Relaxed structures from a DFT study of an adlayer of MoCp on Mo(111)

They can include metastable forms and reference structures, such as a clean host or a free molecule. Learned potentials proposed many of the starting structures, and made any amorphous part.

A slab (C25H25Mo113), relaxed in rev-vdW-DF2 with the first 54 atoms held:
163
Lattice="13.3588 0 0 -6.6794 11.5691 0 0 0 30" pbc="T T F"
Mo 0 2.571 6
Mo 4.453 2.571 6
Mo 8.906 2.571 6
Mo -2.226 6.427 6
Mo 2.227 6.427 6
Mo 6.679 6.427 6
Mo -4.453 10.284 6
Mo 0 10.284 6
Mo 4.453 10.284 6
Mo 2.227 1.286 6.909
Mo 6.679 1.286 6.909
Mo 11.132 1.286 6.909
Mo 0 5.142 6.909
Mo 4.453 5.142 6.909
Mo 8.906 5.142 6.909
Mo -2.226 8.998 6.909
Mo 2.226 8.998 6.909
Mo 6.679 8.998 6.909
Mo 0 0 7.818
Mo 4.453 0 7.818
Mo 8.906 0 7.818
Mo -2.227 3.856 7.818
Mo 2.226 3.856 7.818
Mo 6.679 3.856 7.818
Mo -4.453 7.713 7.818
Mo 0 7.713 7.818
Mo 4.453 7.713 7.818
Mo 0 2.571 8.727
Mo 4.453 2.571 8.727
Mo 8.906 2.571 8.727
Mo -2.226 6.427 8.727
Mo 2.227 6.427 8.727
Mo 6.679 6.427 8.727
Mo -4.453 10.284 8.727
Mo 0 10.284 8.727
Mo 4.453 10.284 8.727
Mo 2.227 1.286 9.636
Mo 6.679 1.286 9.636
Mo 11.132 1.286 9.636
Mo 0 5.142 9.636
Mo 4.453 5.142 9.636
Mo 8.906 5.142 9.636
Mo -2.226 8.998 9.636
Mo 2.226 8.998 9.636
Mo 6.679 8.998 9.636
Mo 0 0 10.545
Mo 4.453 0 10.545
Mo 8.906 0 10.545
Mo -2.227 3.856 10.545
Mo 2.226 3.856 10.545
Mo 6.679 3.856 10.545
Mo -4.453 7.713 10.545
Mo 0 7.713 10.545
Mo 4.453 7.713 10.545
Mo -0.013 2.562 11.485
Mo 4.468 2.573 11.478
Mo 8.907 2.565 11.479
Mo -2.229 6.434 11.461
Mo 2.217 6.43 11.459
Mo 6.683 6.431 11.48
Mo -4.454 10.282 11.469
Mo 0.007 10.278 11.46
Mo 4.444 10.285 11.473
Mo 2.215 1.288 12.383
Mo 6.693 1.281 12.367
Mo 11.13 1.277 12.394
Mo -0.006 5.115 12.371
Mo 4.464 5.13 12.386
Mo 8.903 5.149 12.369
Mo -2.235 9.006 12.364
Mo 2.245 8.996 12.374
Mo 6.67 9.013 12.386
Mo 2.225 3.854 13.243
Mo 6.72 3.874 13.298
Mo 11.108 3.869 13.294
Mo 0.01 7.704 13.292
Mo 4.456 7.7 13.281
Mo 8.897 7.709 13.309
Mo -2.192 11.568 13.269
Mo 2.222 11.563 13.323
Mo 6.657 11.554 13.315
Mo -2.204 6.453 14.122
Mo 0.036 10.255 14.142
Mo 8.951 2.536 14.204
Mo 4.484 2.564 14.222
Mo 2.226 6.413 14.184
Mo 6.664 6.494 14.228
Mo -4.465 10.294 14.173
Mo 4.441 10.272 14.217
Mo -0.056 2.539 14.268
Mo 2.231 1.276 15.008
Mo -0.008 5.095 15.037
Mo 4.481 5.101 15.049
Mo 11.118 1.298 15.115
Mo 6.709 1.356 15.115
Mo 8.91 5.16 15.125
Mo 2.264 8.945 15.13
Mo -2.248 9.048 15.088
Mo 6.69 9.016 15.135
Mo 2.21 3.805 15.756
Mo 6.665 3.93 15.802
Mo -2.226 11.533 15.813
Mo 11.068 3.909 15.916
Mo 0.007 7.693 15.93
Mo 4.361 7.697 15.918
Mo 6.66 11.498 15.922
Mo -4.397 7.794 15.973
Mo 2.259 11.488 16.019
Mo -2.112 6.527 16.665
Mo 0.007 10.287 16.655
Mo 2.11 6.073 16.85
Mo 4.45 10.177 16.909
Mo -4.411 10.507 16.855
C 6.903 2.04 17.222
C 9.161 4.54 17.365
C 8.446 5.862 17.392
C 5.874 0.987 17.493
H 4.845 1.365 17.617
H 7.359 5.867 17.576
C 8.174 1.42 17.669
H 6.61 3.023 17.715
H 8.569 3.683 17.688
H 9.11 1.955 17.822
H 3.894 7.338 17.931
H 0.509 3.611 17.958
C 10.472 4.747 18.071
C 9.301 6.8 18.149
H 3.248 3.476 18.163
C 4.138 8.388 18.249
H 2.223 1.713 18.268
C 1.18 4.405 18.29
C 7.875 0.207 18.36
C 2.608 4.335 18.385
C -0.221 11.553 18.401
H 0.045 0.21 18.495
C 2.224 0.66 18.52
H 6.327 8.276 18.503
H 2.088 9.23 18.52
H 10.981 3.927 18.597
C -5.612 11.411 18.605
C -2.9 6.086 18.65
H 8.91 7.669 18.675
C 5.415 8.833 18.686
C 3.155 9.341 18.68
C 0.778 5.68 18.802
H -0.243 6.031 18.898
C -3.331 11.438 18.854
H 4.343 0.241 19.015
C 3.071 5.551 18.979
C -5.18 10.106 19.041
H 1.864 11.286 19.046
H 4.104 5.757 19.247
C -3.774 10.128 19.164
H -0.715 11.007 19.206
C 1.938 6.363 19.254
H 7.566 9.261 19.302
C 5.231 10.069 19.348
C 3.856 10.388 19.332
H -2.31 6.404 19.511
H -3.135 9.3 19.462
H 1.952 7.332 19.743
H 3.455 11.275 19.814
H 5.971 10.651 19.877

A slab (C25H25Mo113), relaxed in rev-vdW-DF2 with the first 54 atoms held:
163
Lattice="13.3588 0 0 -6.6794 11.5691 0 0 0 30" pbc="T T F"
Mo 0 2.571 6
Mo 4.453 2.571 6
Mo 8.906 2.571 6
Mo -2.226 6.427 6
Mo 2.227 6.427 6
Mo 6.679 6.427 6
Mo -4.453 10.284 6
Mo 0 10.284 6
Mo 4.453 10.284 6
Mo 2.227 1.286 6.909
Mo 6.679 1.286 6.909
Mo 11.132 1.286 6.909
Mo 0 5.142 6.909
Mo 4.453 5.142 6.909
Mo 8.906 5.142 6.909
Mo -2.226 8.998 6.909
Mo 2.226 8.998 6.909
Mo 6.679 8.998 6.909
Mo 0 0 7.818
Mo 4.453 0 7.818
Mo 8.906 0 7.818
Mo -2.227 3.856 7.818
Mo 2.226 3.856 7.818
Mo 6.679 3.856 7.818
Mo -4.453 7.713 7.818
Mo 0 7.713 7.818
Mo 4.453 7.713 7.818
Mo 0 2.571 8.727
Mo 4.453 2.571 8.727
Mo 8.906 2.571 8.727
Mo -2.226 6.427 8.727
Mo 2.227 6.427 8.727
Mo 6.679 6.427 8.727
Mo -4.453 10.284 8.727
Mo 0 10.284 8.727
Mo 4.453 10.284 8.727
Mo 2.227 1.286 9.636
Mo 6.679 1.286 9.636
Mo 11.132 1.286 9.636
Mo 0 5.142 9.636
Mo 4.453 5.142 9.636
Mo 8.906 5.142 9.636
Mo -2.226 8.998 9.636
Mo 2.226 8.998 9.636
Mo 6.679 8.998 9.636
Mo 0 0 10.545
Mo 4.453 0 10.545
Mo 8.906 0 10.545
Mo -2.227 3.856 10.545
Mo 2.226 3.856 10.545
Mo 6.679 3.856 10.545
Mo -4.453 7.713 10.545
Mo 0 7.713 10.545
Mo 4.453 7.713 10.545
Mo -0.004 2.568 11.478
Mo 4.457 2.571 11.479
Mo 8.901 2.568 11.475
Mo -2.226 6.437 11.46
Mo 2.216 6.439 11.462
Mo 6.676 6.437 11.479
Mo -4.447 10.281 11.468
Mo 0.001 10.27 11.459
Mo 4.447 10.277 11.459
Mo 2.229 1.293 12.385
Mo 6.675 1.284 12.384
Mo 11.137 1.285 12.38
Mo -0.006 5.128 12.382
Mo 4.46 5.135 12.393
Mo 8.892 5.136 12.395
Mo -2.233 8.996 12.384
Mo 2.231 8.993 12.381
Mo 6.686 9.002 12.379
Mo -2.23 3.868 13.276
Mo 2.224 3.871 13.255
Mo 6.673 3.857 13.278
Mo -4.451 7.716 13.317
Mo -0.012 7.705 13.345
Mo 4.446 7.705 13.314
Mo 2.204 11.55 13.276
Mo -2.183 11.561 13.275
Mo 6.682 11.556 13.294
Mo 8.917 2.534 14.226
Mo -2.227 6.431 14.179
Mo 2.208 6.43 14.192
Mo -4.444 10.3 14.189
Mo 0.001 10.261 14.193
Mo 4.468 10.274 14.16
Mo 4.449 2.545 14.259
Mo 0 2.55 14.251
Mo 6.675 6.483 14.271
Mo 2.226 1.294 15.02
Mo 11.14 1.289 15.035
Mo 4.464 5.125 15.031
Mo 8.874 5.114 15.017
Mo -0.023 5.114 15.081
Mo -2.253 8.98 15.149
Mo 2.234 8.959 15.128
Mo 6.69 9.034 15.105
Mo 6.704 1.368 15.168
Mo 2.221 3.858 15.777
Mo 6.671 3.906 15.784
Mo 11.133 3.85 15.801
Mo 2.291 11.476 15.819
Mo 4.398 7.728 15.902
Mo -4.427 7.779 15.907
Mo -2.191 11.474 15.86
Mo 6.672 11.528 15.869
Mo -0.037 7.689 15.994
Mo -0.011 10.398 16.721
Mo 2.256 6.231 16.82
Mo -2.4 6.28 16.794
Mo 4.461 10.294 16.809
Mo -4.432 10.51 16.862
H 7.882 3.12 17.345
C 7.704 0.945 17.43
C 7.085 2.317 17.424
H 8.843 1.041 17.464
H 4.522 0.795 17.862
H 3.387 3.543 17.977
H 8.229 5.491 18.075
C 3.648 0.179 18.16
H 2.027 1.739 18.178
H 0.702 3.954 18.241
H 10.196 3.626 18.304
C 2.889 4.478 18.266
C 2.357 0.737 18.437
C 10.312 4.709 18.434
C 9.265 5.679 18.352
C 7.074 0.2 18.542
C 1.484 4.684 18.451
C 6.236 2.362 18.612
C 3.571 5.656 18.72
C -3.557 6.939 18.738
H 4.651 7.904 18.713
C 4.55 8.984 18.736
H 6.678 9.593 18.726
H 4.653 5.768 18.761
H -4.119 7.865 18.78
H 2.334 9.335 18.788
C 3.34 9.742 18.828
H -2.124 9.771 18.751
C 5.64 9.89 18.795
C -2.985 10.438 18.755
H 12.334 0.582 18.949
H 5.673 3.238 18.938
C -1.884 5.367 18.938
C 3.692 11.113 18.932
C 5.11 11.213 18.89
C 1.307 5.997 18.991
H 9.69 0.371 19.096
C -2.184 6.75 19.103
H 0.941 10.999 19.102
C -5.06 11.342 19.149
C 6.236 1.143 19.245
H -0.954 4.87 19.181
C 2.59 6.565 19.197
H 0.371 6.465 19.267
C -4.254 10.185 19.332
H -1.519 7.518 19.489
H -6.04 11.485 19.578
H 2.775 7.513 19.686
H -4.545 9.316 19.913
H 5.668 0.905 20.145

A slab (C30H30Mo114), relaxed in rev-vdW-DF2 with the first 54 atoms held:
174
Lattice="13.3588 0 0 -6.6794 11.5691 0 0 0 30" pbc="T T F"
Mo 0 2.571 6
Mo 4.453 2.571 6
Mo 8.906 2.571 6
Mo -2.226 6.427 6
Mo 2.227 6.427 6
Mo 6.679 6.427 6
Mo -4.453 10.284 6
Mo 0 10.284 6
Mo 4.453 10.284 6
Mo 2.227 1.286 6.909
Mo 6.679 1.286 6.909
Mo 11.132 1.286 6.909
Mo 0 5.142 6.909
Mo 4.453 5.142 6.909
Mo 8.906 5.142 6.909
Mo -2.226 8.998 6.909
Mo 2.226 8.998 6.909
Mo 6.679 8.998 6.909
Mo 0 0 7.818
Mo 4.453 0 7.818
Mo 8.906 0 7.818
Mo -2.227 3.856 7.818
Mo 2.226 3.856 7.818
Mo 6.679 3.856 7.818
Mo -4.453 7.713 7.818
Mo 0 7.713 7.818
Mo 4.453 7.713 7.818
Mo 0 2.571 8.727
Mo 4.453 2.571 8.727
Mo 8.906 2.571 8.727
Mo -2.226 6.427 8.727
Mo 2.227 6.427 8.727
Mo 6.679 6.427 8.727
Mo -4.453 10.284 8.727
Mo 0 10.284 8.727
Mo 4.453 10.284 8.727
Mo 2.227 1.286 9.636
Mo 6.679 1.286 9.636
Mo 11.132 1.286 9.636
Mo 0 5.142 9.636
Mo 4.453 5.142 9.636
Mo 8.906 5.142 9.636
Mo -2.226 8.998 9.636
Mo 2.226 8.998 9.636
Mo 6.679 8.998 9.636
Mo 0 0 10.545
Mo 4.453 0 10.545
Mo 8.906 0 10.545
Mo -2.227 3.856 10.545
Mo 2.226 3.856 10.545
Mo 6.679 3.856 10.545
Mo -4.453 7.713 10.545
Mo 0 7.713 10.545
Mo 4.453 7.713 10.545
Mo -0.001 2.588 11.473
Mo 4.454 2.573 11.465
Mo 8.903 2.581 11.473
Mo -2.235 6.422 11.474
Mo 2.23 6.417 11.458
Mo 6.681 6.421 11.469
Mo -4.447 10.278 11.459
Mo -0.005 10.282 11.482
Mo 4.455 10.28 11.469
Mo 2.228 1.283 12.374
Mo 6.69 1.274 12.396
Mo 11.129 1.293 12.388
Mo -0.009 5.143 12.387
Mo 4.462 5.138 12.384
Mo 8.91 5.14 12.393
Mo -2.227 8.992 12.386
Mo 2.225 8.991 12.35
Mo 6.677 8.997 12.374
Mo 0.007 0.017 13.226
Mo 4.454 0.004 13.3
Mo 2.236 3.847 13.307
Mo -2.222 3.858 13.32
Mo 6.677 3.853 13.322
Mo 0.007 7.698 13.276
Mo 4.457 7.708 13.285
Mo 8.9 7.699 13.319
Mo 2.236 11.562 13.252
Mo 2.249 6.412 14.136
Mo 4.492 2.574 14.198
Mo 8.885 2.599 14.21
Mo -2.247 6.429 14.213
Mo 6.677 6.422 14.185
Mo -4.466 10.268 14.16
Mo 4.487 10.272 14.194
Mo -0.012 2.594 14.267
Mo -0.007 10.265 14.26
Mo 2.212 1.253 15.032
Mo 11.136 1.277 15.04
Mo 2.231 9.008 15.032
Mo 6.72 1.267 15.107
Mo 4.448 5.112 15.123
Mo -0.005 5.155 15.088
Mo -2.216 8.991 15.09
Mo 6.671 9.039 15.056
Mo 8.936 5.112 15.153
Mo 0.059 0.044 15.844
Mo 8.952 0.047 15.772
Mo -0.036 7.641 15.839
Mo 2.275 3.879 15.894
Mo 11.08 3.887 15.934
Mo -4.432 7.754 15.941
Mo -2.304 11.556 15.865
Mo 6.687 3.819 16.012
Mo 4.472 7.684 15.992
Mo 2.263 6.464 16.677
Mo -4.512 10.303 16.724
Mo 4.324 2.44 16.832
Mo 6.669 6.459 16.771
Mo 9.024 2.38 16.919
Mo -2.109 6.481 16.927
C 2.544 9.74 17.098
C 1.5 8.701 17.397
H 0.484 9.127 17.48
H 2.205 10.7 17.569
C 3.8 9.177 17.65
H 5.827 11.233 17.722
H 4.7 9.759 17.837
H 1.502 2.378 18.062
H 8.828 5.079 18.122
H 6.47 3.81 18.198
H 7.257 9.067 18.152
H 10.525 0.002 18.335
C 2.552 2.298 18.343
C 6.798 11.242 18.279
H 2.876 0.063 18.418
C 3.302 1.072 18.426
C 6.639 4.886 18.381
C 2.058 7.781 18.4
C 3.466 8.023 18.416
C 7.905 5.526 18.452
H 0.446 5.823 18.517
C 9.952 0.894 18.555
H 11.576 2.41 18.641
C 7.494 10.018 18.636
C -0.552 6.196 18.725
H 7.834 0.167 18.846
C 10.521 2.18 18.754
C 5.649 5.83 18.799
C -1.002 7.548 18.782
H -0.415 8.451 18.752
C 8.56 0.978 18.852
C 3.367 3.331 18.88
H 4.589 5.63 18.863
C 7.702 6.868 18.86
C 4.579 1.373 18.986
H 3.045 4.359 19.029
C -1.648 5.356 19.036
H 8.471 7.612 19.018
C 6.313 7.051 19.091
C -2.374 7.537 19.133
H 5.355 0.648 19.221
C 9.492 3.039 19.218
H -1.587 4.284 19.164
H 4.101 7.568 19.16
C 8.28 2.309 19.252
C 4.616 2.766 19.257
C -2.753 6.193 19.335
H 1.526 7.368 19.256
H -2.977 8.426 19.299
C 0.275 0.559 19.39
H -0.151 1.555 19.48
H 5.883 7.974 19.466
H 7.33 2.669 19.624
H 9.62 4.049 19.565
H 9.66 5.883 19.747
H 5.402 3.295 19.781
C -5.27 10.214 19.907
C -5.603 11.51 20.354
H -4.674 9.488 20.459
H 1.412 0.396 21.285

A slab (C30H30Mo114), relaxed in rev-vdW-DF2 with the first 54 atoms held:
174
Lattice="13.3588 0 0 -6.6794 11.5691 0 0 0 30" pbc="T T F"
Mo 0 2.571 6
Mo 4.453 2.571 6
Mo 8.906 2.571 6
Mo -2.226 6.427 6
Mo 2.227 6.427 6
Mo 6.679 6.427 6
Mo -4.453 10.284 6
Mo 0 10.284 6
Mo 4.453 10.284 6
Mo 2.227 1.286 6.909
Mo 6.679 1.286 6.909
Mo 11.132 1.286 6.909
Mo 0 5.142 6.909
Mo 4.453 5.142 6.909
Mo 8.906 5.142 6.909
Mo -2.226 8.998 6.909
Mo 2.226 8.998 6.909
Mo 6.679 8.998 6.909
Mo 0 0 7.818
Mo 4.453 0 7.818
Mo 8.906 0 7.818
Mo -2.227 3.856 7.818
Mo 2.226 3.856 7.818
Mo 6.679 3.856 7.818
Mo -4.453 7.713 7.818
Mo 0 7.713 7.818
Mo 4.453 7.713 7.818
Mo 0 2.571 8.727
Mo 4.453 2.571 8.727
Mo 8.906 2.571 8.727
Mo -2.226 6.427 8.727
Mo 2.227 6.427 8.727
Mo 6.679 6.427 8.727
Mo -4.453 10.284 8.727
Mo 0 10.284 8.727
Mo 4.453 10.284 8.727
Mo 2.227 1.286 9.636
Mo 6.679 1.286 9.636
Mo 11.132 1.286 9.636
Mo 0 5.142 9.636
Mo 4.453 5.142 9.636
Mo 8.906 5.142 9.636
Mo -2.226 8.998 9.636
Mo 2.226 8.998 9.636
Mo 6.679 8.998 9.636
Mo 0 0 10.545
Mo 4.453 0 10.545
Mo 8.906 0 10.545
Mo -2.227 3.856 10.545
Mo 2.226 3.856 10.545
Mo 6.679 3.856 10.545
Mo -4.453 7.713 10.545
Mo 0 7.713 10.545
Mo 4.453 7.713 10.545
Mo 0.001 2.586 11.477
Mo 4.453 2.575 11.463
Mo 8.902 2.584 11.476
Mo -2.234 6.419 11.471
Mo 2.232 6.417 11.458
Mo 6.678 6.419 11.471
Mo -4.449 10.278 11.458
Mo -0.006 10.282 11.479
Mo 4.457 10.282 11.472
Mo 2.221 1.279 12.383
Mo 6.692 1.279 12.392
Mo 11.132 1.296 12.39
Mo -0.009 5.138 12.387
Mo 4.461 5.139 12.381
Mo 8.91 5.139 12.389
Mo -2.228 8.989 12.38
Mo 2.228 8.993 12.352
Mo 6.676 8.998 12.378
Mo 0.006 0.019 13.246
Mo 2.236 11.565 13.244
Mo 4.448 0.002 13.295
Mo 2.236 3.841 13.313
Mo -2.22 3.857 13.321
Mo 6.675 3.857 13.332
Mo 0.011 7.694 13.264
Mo 4.457 7.711 13.29
Mo 8.9 7.692 13.309
Mo 2.247 6.413 14.133
Mo 4.483 2.57 14.184
Mo 8.896 2.609 14.21
Mo -2.248 6.42 14.204
Mo 6.678 6.42 14.188
Mo -4.468 10.256 14.168
Mo -0.015 10.268 14.244
Mo 4.492 10.283 14.2
Mo -0.006 2.577 14.281
Mo 11.136 1.277 15.038
Mo 2.226 9.018 15.023
Mo 2.191 1.229 15.06
Mo 6.725 1.274 15.098
Mo 4.441 5.124 15.125
Mo -0.002 5.153 15.085
Mo -2.199 8.973 15.078
Mo 6.676 9.025 15.05
Mo 8.935 5.106 15.157
Mo 8.928 0.072 15.762
Mo -0.039 7.633 15.823
Mo 0.086 0.01 15.932
Mo 2.282 3.914 15.903
Mo 11.082 3.889 15.945
Mo -4.427 7.734 15.944
Mo -2.287 11.535 15.857
Mo 6.685 3.821 16.007
Mo 4.46 7.693 15.98
Mo 2.268 6.49 16.686
Mo -4.44 10.189 16.716
Mo 4.36 2.451 16.784
Mo 6.651 6.456 16.782
Mo 9.02 2.397 16.938
Mo -2.101 6.477 16.931
C 2.37 9.786 17.073
C 1.42 8.671 17.389
H 0.372 9.023 17.483
H 1.945 10.723 17.538
C 3.672 9.309 17.58
H 6.409 9.405 17.734
H 4.533 9.957 17.686
H 2.029 0.816 17.804
H 11.991 0.309 17.856
C 6.902 10.3 18.116
C 2.86 1.382 18.212
H 8.66 4.956 18.237
C 12.943 0.013 18.31
H 6.189 3.923 18.341
C 2.059 7.812 18.404
C 3.446 8.166 18.391
C 4.164 0.909 18.547
C 2.786 2.774 18.502
H 1.877 3.385 18.451
C 6.463 4.968 18.509
C 7.779 5.501 18.533
H 0.481 5.804 18.515
H 3.501 11.453 18.494
C 9.733 0.857 18.64
H -2.185 11.435 18.553
H 11.543 2.167 18.742
C -0.527 6.154 18.72
C 10.467 2.061 18.823
C 5.561 6.024 18.83
C 7.693 6.883 18.843
H 7.539 0.415 18.862
C 8.358 1.13 18.896
H 4.485 5.924 18.886
C -0.984 7.496 18.857
H 8.532 7.553 18.942
H -0.395 8.399 18.886
H -1.554 4.21 19.005
C -1.625 5.29 18.953
C 6.325 7.204 19.045
C 4.876 2.013 19.113
C 4.024 3.144 19.105
H 4.131 7.809 19.145
C -5.376 10.235 19.072
C 9.553 3.055 19.234
C -2.359 7.461 19.176
C 8.256 2.497 19.262
C -2.746 6.108 19.27
H 1.572 7.382 19.279
C 0.218 0.656 19.404
H 5.968 8.178 19.36
H -2.963 8.336 19.399
H -4.868 9.324 19.377
H 5.864 1.95 19.548
H 4.253 4.112 19.529
H 7.382 3.024 19.614
H 9.808 4.041 19.572
H 9.651 5.788 19.632
H -0.013 1.651 19.783
C -5.433 11.405 19.872
H 1.929 0.078 20.686

A slab (C30H30Mo114), relaxed in rev-vdW-DF2 with the first 54 atoms held:
174
Lattice="13.3588 0 0 -6.6794 11.5691 0 0 0 30" pbc="T T F"
Mo 0 2.571 6
Mo 4.453 2.571 6
Mo 8.906 2.571 6
Mo -2.226 6.427 6
Mo 2.227 6.427 6
Mo 6.679 6.427 6
Mo -4.453 10.284 6
Mo 0 10.284 6
Mo 4.453 10.284 6
Mo 2.227 1.286 6.909
Mo 6.679 1.286 6.909
Mo 11.132 1.286 6.909
Mo 0 5.142 6.909
Mo 4.453 5.142 6.909
Mo 8.906 5.142 6.909
Mo -2.226 8.998 6.909
Mo 2.226 8.998 6.909
Mo 6.679 8.998 6.909
Mo 0 0 7.818
Mo 4.453 0 7.818
Mo 8.906 0 7.818
Mo -2.227 3.856 7.818
Mo 2.226 3.856 7.818
Mo 6.679 3.856 7.818
Mo -4.453 7.713 7.818
Mo 0 7.713 7.818
Mo 4.453 7.713 7.818
Mo 0 2.571 8.727
Mo 4.453 2.571 8.727
Mo 8.906 2.571 8.727
Mo -2.226 6.427 8.727
Mo 2.227 6.427 8.727
Mo 6.679 6.427 8.727
Mo -4.453 10.284 8.727
Mo 0 10.284 8.727
Mo 4.453 10.284 8.727
Mo 2.227 1.286 9.636
Mo 6.679 1.286 9.636
Mo 11.132 1.286 9.636
Mo 0 5.142 9.636
Mo 4.453 5.142 9.636
Mo 8.906 5.142 9.636
Mo -2.226 8.998 9.636
Mo 2.226 8.998 9.636
Mo 6.679 8.998 9.636
Mo 0 0 10.545
Mo 4.453 0 10.545
Mo 8.906 0 10.545
Mo -2.227 3.856 10.545
Mo 2.226 3.856 10.545
Mo 6.679 3.856 10.545
Mo -4.453 7.713 10.545
Mo 0 7.713 10.545
Mo 4.453 7.713 10.545
Mo 0.003 2.579 11.48
Mo 4.449 2.574 11.463
Mo 8.901 2.575 11.467
Mo -2.229 6.422 11.471
Mo 2.231 6.422 11.466
Mo 6.681 6.421 11.469
Mo -4.458 10.28 11.464
Mo 0.001 10.283 11.487
Mo 4.456 10.288 11.485
Mo 2.222 1.28 12.375
Mo 6.682 1.271 12.385
Mo 11.117 1.293 12.375
Mo -0.006 5.148 12.38
Mo 4.459 5.137 12.376
Mo 8.914 5.146 12.376
Mo -2.218 8.988 12.375
Mo 2.226 8.992 12.372
Mo 6.671 8.998 12.374
Mo -0.008 0.022 13.284
Mo 8.919 0.006 13.285
Mo -2.212 3.837 13.303
Mo 2.236 3.845 13.323
Mo 6.672 3.852 13.297
Mo 0.016 7.706 13.287
Mo 4.463 7.708 13.291
Mo 8.899 7.703 13.299
Mo -2.233 11.567 13.28
Mo 8.884 2.626 14.15
Mo 2.256 6.414 14.135
Mo -4.449 10.256 14.124
Mo -0.016 2.616 14.228
Mo 4.478 2.559 14.196
Mo -2.237 6.418 14.193
Mo 6.696 6.406 14.192
Mo 4.47 10.279 14.209
Mo -0.021 10.273 14.256
Mo 2.205 1.239 15.059
Mo 6.69 1.251 15.096
Mo 11.127 1.27 15.139
Mo 4.449 5.116 15.122
Mo 0.001 5.168 15.098
Mo 8.918 5.161 15.119
Mo -2.222 8.985 15.072
Mo 2.245 9.027 15.084
Mo 6.69 9.019 15.065
Mo 8.868 0.084 15.83
Mo 0.088 0.005 15.865
Mo 2.27 3.906 15.906
Mo -0.019 7.63 15.854
Mo -4.434 7.747 15.935
Mo -2.349 11.537 15.892
Mo 6.662 3.839 15.983
Mo -2.279 3.965 16.017
Mo 4.532 7.655 15.953
Mo 8.912 2.581 16.707
Mo 2.312 6.472 16.687
Mo 4.333 2.405 16.831
Mo 6.752 6.402 16.849
Mo -4.535 10.225 16.764
Mo -2.132 6.533 16.935
C 2.333 9.779 17.141
C 11.968 1.263 17.229
H 4.59 9.931 17.334
C 3.706 9.305 17.411
C 1.483 8.618 17.54
C 10.58 0.843 17.611
C -1.306 2.682 17.648
H 12.768 0.629 17.722
H 1.95 10.713 17.668
H -0.341 3.168 17.814
H 0.456 8.887 17.796
H 3.772 11.382 17.922
H 6.279 3.665 18.127
H 2.085 0.699 18.164
C 3.655 8.102 18.182
C 10.834 3.029 18.336
H -2.044 11.253 18.325
C 4.34 0.737 18.443
C 2.997 1.238 18.42
C 9.975 1.873 18.446
C 6.526 4.721 18.36
H 8.755 4.686 18.396
C 2.277 7.744 18.431
H 6.052 10.14 18.437
H 0.499 6.732 18.523
H 8.262 8.797 18.514
C 7.834 5.214 18.618
H -1.139 9.004 18.557
H 4.505 5.633 18.702
C -0.557 6.811 18.697
C -1.395 7.962 18.724
C 5.583 5.731 18.759
H 4.441 7.797 18.848
C 3.017 2.585 18.86
C -5.159 9.808 18.95
C 5.175 1.772 18.982
H 2.145 3.224 18.992
H 10.714 3.864 19.006
C 6.936 10.501 18.954
C -1.326 5.686 19.057
C 7.705 6.523 19.13
C -2.687 7.529 19.09
H 6.238 1.677 19.191
H -0.913 4.695 19.202
C 6.332 6.839 19.23
H 9.319 1.669 19.298
C 4.348 2.889 19.256
C -2.643 6.13 19.317
H -3.505 8.203 19.279
H 1.954 7.384 19.41
H 8.487 7.155 19.508
H 4.664 3.808 19.731
H 9.908 5.53 19.713
H 5.982 7.775 19.656
C -4.389 10.331 20.038
C -6.387 11.452 19.991
H 12.842 0.564 20.26
H -3.378 10.042 20.318
C -5.141 11.342 20.648
H 1.877 0.394 21.476
